Relaxed point defects in ZrPa3N4 (Cmmm)

Each is one defect in a periodic cell, named by the atoms that it adds and removes. Nearby atoms may have rearranged, and its site needn't be the most stable one. Unless it was free, the lattice is the bulk crystal's, which may come from another functional.

One N vacancy (N31Pa24Zr8), relaxed in r2SCAN:
63
Lattice="0 -6.9262 -6.8291 9.6762 0 6.8291 19.3524 -13.8525 13.6581" pbc="T T T"
Pa 4.826 -6.919 -3.416
Pa 4.85 -6.919 0.001
N 7.363 -6.94 -0.003
N 2.517 -3.465 -0.004
Pa 7.276 -8.643 1.707
Pa 12.076 -8.643 1.707
N 9.676 -8.546 1.707
Pa 7.262 -5.181 1.707
N 4.861 -5.067 1.707
N 4.832 -1.838 1.707
N 12.194 -10.391 3.419
Zr 14.509 -10.383 3.418
N 7.363 -6.94 3.418
N 11.99 -6.94 3.418
N 7.152 -3.46 3.401
Zr 9.676 -6.996 3.497
Pa 16.927 -15.589 5.132
N 14.514 -12.006 5.122
N 14.514 -8.766 5.122
Pa 12.102 -8.662 5.132
N 9.676 -8.55 5.147
Pa 7.267 -5.199 5.111
Pa 12.085 -5.199 5.111
Pa 7.25 -1.736 5.112
N 9.676 -5.317 5.154
N 17.029 -13.845 6.831
Zr 19.352 -13.844 6.845
N 12.2 -10.386 6.843
Zr 14.52 -10.383 6.826
N 16.835 -10.391 6.825
N 12 -6.919 6.831
Pa 9.676 -3.476 6.826
Pa 21.767 -19.034 8.536
N 19.352 -15.482 8.536
N 19.352 -12.226 8.536
Pa 16.924 -12.114 8.536
N 14.491 -11.993 8.536
N 14.52 -8.764 8.536
Pa 12.102 -8.65 8.536
Pa 12.105 -5.188 8.536
N 21.876 -17.312 10.23
N 17.029 -13.845 10.241
Zr 19.352 -13.844 10.228
N 21.676 -13.845 10.241
Zr 14.52 -10.383 10.247
N 16.835 -10.391 10.248
Pa 19.352 -10.402 10.246
Pa 14.526 -6.919 10.242
Pa 19.352 -17.299 10.252
Pa 21.778 -15.589 11.941
N 19.352 -15.476 11.926
N 19.352 -12.243 11.919
Pa 26.619 -19.052 11.962
N 24.191 -18.932 11.951
N 24.191 -15.692 11.951
Pa 21.762 -12.126 11.962
Zr 19.352 -13.922 13.575
Zr 24.185 -17.309 13.655
N 26.505 -17.312 13.672
N 21.666 -13.866 13.655
Pa 24.179 -13.845 13.659
Pa 19.352 -10.373 13.65
Pa 26.603 -15.576 15.365
